Relaxed crystal structures

Cu2BeSiSe2S2 (C2), relaxed in HSE06:
{"group": "C2", "cell": {"a": 12.18, "b": 5.14, "c": 5.147, "beta": 114.89}, "sites": [["Cu", "4c", 0.2499, 0, 0.7165], ["Be", "2a", 0, 0.9825, 0], ["Si", "2b", 0, 0.51, 0.5], ["Se", "4c", 0.1194, 0.2469, 0.8718], ["S", "4c", 0.1107, 0.75, 0.3601]]}

LaCuOSe (P4/nmm), relaxed in HSE06:
{"group": "P4/nmm", "origin": 2, "cell": {"a": 4.058, "c": 8.854}, "sites": [["La", "2c", 0.25, 0.25, 0.1381], ["Cu", "2b", 0.75, 0.25, 0.5], ["Se", "2c", 0.25, 0.25, 0.6696], ["O", "2a", 0.75, 0.25, 0]]}

LaYCu2O2Se2 (Pmma), relaxed in HSE06:
{"group": "Pmma", "cell": {"a": 5.611, "b": 5.625, "c": 8.837}, "sites": [["La", "2e", 0.25, 0, 0.1429], ["Y", "2f", 0.25, 0.5, 0.8811], ["O", "4g", 0, 0.2579, 0], ["Cu", "4h", 0, 0.2496, 0.5], ["Se", "2e", 0.25, 0, 0.6768], ["Se", "2f", 0.25, 0.5, 0.3261]]}

La2AgCuO2Se2 (Pccm), relaxed in HSE06:
{"group": "Pccm", "cell": {"a": 5.807, "b": 9.114, "c": 5.801}, "sites": [["La", "4q", 0.2498, 0.1321, 0], ["Cu", "2g", 0, 0.5, 0.25], ["Ag", "2h", 0.5, 0.5, 0.25], ["Se", "4q", 0.2276, 0.6819, 0], ["O", "2e", 0, 0, 0.25], ["O", "2f", 0.5, 0, 0.25]]}

CuHfNSe (R-3m), relaxed in HSE06:
{"group": "R-3m", "cell": {"a": 3.702, "c": 30.738}, "sites": [["Hf", "6c", 0, 0, 0.3743], ["N", "6c", 0, 0, 0.3053], ["Se", "6c", 0, 0, 0.1059], ["Cu", "6c", 0, 0, 0.1889]]}

LiCuHf2N2Se2 (P2/m), relaxed in HSE06:
{"group": "P2/m", "cell": {"a": 6.423, "b": 3.712, "c": 10.394, "beta": 102.01}, "sites": [["Hf", "2m", 0.3757, 0, 0.1231], ["Hf", "2n", 0.8744, 0.5, 0.1244], ["N", "2m", 0.3056, 0, 0.9156], ["N", "2n", 0.8042, 0.5, 0.9159], ["Se", "2m", 0.1058, 0, 0.3176], ["Se", "2n", 0.6116, 0.5, 0.3219], ["Cu", "2m", 0.187, 0, 0.5651], ["Li", "2n", 0.6934, 0.5, 0.58]]}

AgCuTh2N2Se2 (Pccm), relaxed in HSE06:
{"group": "Pccm", "cell": {"a": 5.761, "b": 9.193, "c": 5.758}, "sites": [["Th", "4q", 0.2497, 0.1244, 0], ["Cu", "2g", 0, 0.5, 0.25], ["Ag", "2h", 0.5, 0.5, 0.25], ["Se", "4q", 0.227, 0.6828, 0], ["N", "2e", 0, 0, 0.25], ["N", "2f", 0.5, 0, 0.25]]}

Cu2ThZrN2Se2 (Pmma), relaxed in HSE06:
{"group": "Pmma", "cell": {"a": 5.512, "b": 5.537, "c": 8.949}, "sites": [["Th", "2e", 0.25, 0, 0.1374], ["Zr", "2f", 0.25, 0.5, 0.9018], ["N", "4g", 0, 0.2582, 0], ["Cu", "4h", 0, 0.2499, 0.5], ["Se", "2e", 0.25, 0, 0.6784], ["Se", "2f", 0.25, 0.5, 0.3237]]}

LaNdCu2O2Se2 (Pmma), relaxed in HSE06:
{"group": "Pmma", "cell": {"a": 5.702, "b": 5.7, "c": 8.848}, "sites": [["La", "2e", 0.25, 0, 0.1387], ["Nd", "2f", 0.25, 0.5, 0.8661], ["O", "4g", 0, 0.2518, 0], ["Cu", "4h", 0, 0.2495, 0.5], ["Se", "2e", 0.25, 0, 0.6722], ["Se", "2f", 0.25, 0.5, 0.3291]]}

Cu2ZnSiSe2S2 (P-4c2), relaxed in r2SCANh:
{"group": "P-4c2", "cell": {"a": 7.589, "c": 10.807}, "sites": [["Cu", "2c", 0, 0, 0], ["Cu", "2d", 0.5, 0.5, 0], ["Cu", "4i", 0, 0.5, 0.0214], ["Zn", "4f", 0.2565, 0.2565, 0.75], ["Si", "4e", 0.2577, 0.2577, 0.25], ["Se", "8j", 0.9851, 0.2574, 0.8754], ["S", "8j", 0.5166, 0.257, 0.871]]}

Cu2ThUN2Se2 (Pmma), relaxed in HSE06:
{"group": "Pmma", "cell": {"a": 5.656, "b": 5.629, "c": 8.894}, "sites": [["Th", "2e", 0.25, 0, 0.1351], ["U", "2f", 0.25, 0.5, 0.8781], ["N", "4g", 0, 0.2546, 0], ["Cu", "4h", 0, 0.251, 0.5], ["Se", "2e", 0.25, 0, 0.6749], ["Se", "2f", 0.25, 0.5, 0.3288]]}

Cu2BeSiSe2S2 (C2), relaxed in HSE06:
{"group": "C2", "cell": {"a": 7.562, "b": 10.183, "c": 5.311, "beta": 134.41}, "sites": [["Cu", "2a", 0, 0, 0], ["Si", "2a", 0, 0.4906, 0], ["Cu", "2b", 0, 0.2227, 0.5], ["Be", "2b", 0, 0.7295, 0.5], ["S", "4c", 0.286, 0.1139, 0.036], ["Se", "4c", 0.2455, 0.8591, 0.5162]]}
